Relaxed crystal structures

V2TeSe3 (Pm), relaxed in r2SCAN+rVV10:
{"group": "Pm", "cell": {"a": 6.284, "b": 3.394, "c": 6.161, "beta": 89.78}, "sites": [["V", "1a", 0, 0, 0], ["V", "1b", 0.4253, 0.5, 0.0063], ["Te", "1a", 0.6453, 0, 0.73], ["Se", "1a", 0.2945, 0, 0.2616], ["Se", "1b", 0.1371, 0.5, 0.7398], ["Se", "1b", 0.7861, 0.5, 0.2037]]}

Cr2Se3S (Pm), relaxed in r2SCAN+rVV10:
{"group": "Pm", "cell": {"a": 6.018, "b": 3.469, "c": 5.627, "beta": 89.53}, "sites": [["Cr", "1a", 0, 0, 0], ["Cr", "1b", 0.5333, 0.5, -0.0044], ["S", "1a", 0.6841, 0, 0.7649], ["Se", "1a", 0.3454, 0, 0.2499], ["Se", "1b", 0.1882, 0.5, 0.755], ["Se", "1b", 0.8501, 0.5, 0.2722]]}

Fe2TeSe3 (Pm), relaxed in r2SCAN+rVV10:
{"group": "Pm", "cell": {"a": 4.894, "b": 3.652, "c": 5.87, "beta": 88.56}, "sites": [["Fe", "1a", 0, 0, 0], ["Fe", "1b", 0.5135, 0.5, 0.5119], ["Te", "1a", 0.2224, 0, 0.3742], ["Se", "1a", 0.7856, 0, 0.6436], ["Se", "1b", 0.2873, 0.5, 0.8719], ["Se", "1b", 0.7221, 0.5, 0.137]]}

KFe2Se3 (Cmcm), relaxed in r2SCAN+rVV10:
{"group": "Cmcm", "cell": {"a": 9.221, "b": 11.516, "c": 5.651}, "sites": [["K", "4c", 0.5, 0.1654, 0.25], ["Fe", "8e", 0.3541, 0.5, 0], ["Se", "4c", 0.5, 0.6255, 0.25], ["Se", "8g", 0.2157, 0.3825, 0.25]]}

Co2FeSe3 (P21/m), relaxed in r2SCAN+rVV10:
{"group": "P2_1/m", "cell": {"a": 3.89, "b": 11.165, "c": 5.547, "beta": 91.03}, "sites": [["Co", "4f", 0.2448, 0.0807, 0.0232], ["Fe", "2e", 0.783, 0.25, 0.9959], ["Se", "2e", 0.2773, 0.25, 0.7433], ["Se", "4f", 0.2489, 0.5803, 0.7354]]}

Ni2FeSe3 (Pmmn), relaxed in r2SCAN+rVV10:
{"group": "Pmmn", "origin": 1, "cell": {"a": 11.096, "b": 3.74, "c": 5.418}, "sites": [["Fe", "2a", 0, 0, -0.0003], ["Ni", "4f", 0.3296, 0, 0.007], ["Se", "2b", 0, 0.5, 0.2666], ["Se", "4f", 0.1678, 0, 0.7332]]}

NiFe2Se3 (Pmmn), relaxed in r2SCAN+rVV10:
{"group": "Pmmn", "origin": 1, "cell": {"a": 11.233, "b": 3.767, "c": 5.594}, "sites": [["Ni", "2a", 0, 0, 0.0124], ["Fe", "4f", 0.3336, 0, -0.0029], ["Se", "2b", 0, 0.5, 0.2668], ["Se", "4f", 0.1627, 0, 0.737]]}

Co2FeSe3 (R-3c), relaxed in r2SCAN+rVV10:
{"group": "R-3c", "cell": {"a": 6.594, "c": 15.816}, "sites": [["Fe", "6b", 0, 0, 0], ["Co", "12c", 0, 0, 0.3359], ["Se", "18e", 0.329, 0, 0.25]]}

Ni2CrSe3 (Pmmn), relaxed in r2SCAN+rVV10:
{"group": "Pmmn", "origin": 1, "cell": {"a": 11.228, "b": 3.736, "c": 5.512}, "sites": [["Cr", "2a", 0, 0, -0.0303], ["Ni", "4f", 0.3289, 0, 0.0109], ["Se", "2b", 0, 0.5, 0.2418], ["Se", "4f", 0.1705, 0, 0.7246]]}

Ni2MnSe3 (Pmmn), relaxed in r2SCAN+rVV10:
{"group": "Pmmn", "origin": 1, "cell": {"a": 11.637, "b": 3.82, "c": 5.397}, "sites": [["Mn", "2a", 0, 0, -0.0484], ["Ni", "4f", 0.328, 0, 0.0142], ["Se", "2b", 0, 0.5, 0.2306], ["Se", "4f", 0.1769, 0, 0.7242]]}

NiFe2Se3 (Cmme), relaxed in r2SCAN+rVV10:
{"group": "Cmme", "cell": {"a": 15.751, "b": 5.429, "c": 5.589}, "sites": [["Ni", "4a", 0.25, 0, 0], ["Fe", "8h", 0.0829, 0, 0], ["Se", "4g", 0, 0.25, 0.2691], ["Se", "8n", 0.334, 0.25, 0.2599]]}

Fe2PdSe3 (Cmme), relaxed in r2SCAN+rVV10:
{"group": "Cmme", "cell": {"a": 16.39, "b": 5.59, "c": 5.429}, "sites": [["Pd", "4a", 0.25, 0, 0], ["Fe", "8h", 0.08, 0, 0], ["Se", "4g", 0, 0.25, 0.2725], ["Se", "8n", 0.3459, 0.25, 0.2695]]}

NiFe2Se3 (R-3c), relaxed in r2SCAN+rVV10:
{"group": "R-3c", "cell": {"a": 6.481, "c": 16.957}, "sites": [["Ni", "6b", 0, 0, 0], ["Fe", "12c", 0, 0, 0.3234], ["Se", "18e", 0.346, 0, 0.25]]}

NiFe2Se3 (P-1), relaxed in r2SCAN+rVV10:
{"group": "P-1", "cell": {"a": 3.629, "b": 6.919, "c": 9.569, "alpha": 101.03, "beta": 91.61, "gamma": 91.15}, "sites": [["Ni", "2i", 0.2425, 0.2129, 0.2034], ["Fe", "2i", 0.2154, 0.0609, 0.9251], ["Fe", "2i", 0.2386, 0.6046, 0.5855], ["Se", "2i", 0.2546, 0.9493, 0.6763], ["Se", "2i", 0.2683, 0.564, 0.3288], ["Se", "2i", 0.2736, 0.7202, 0.9783]]}
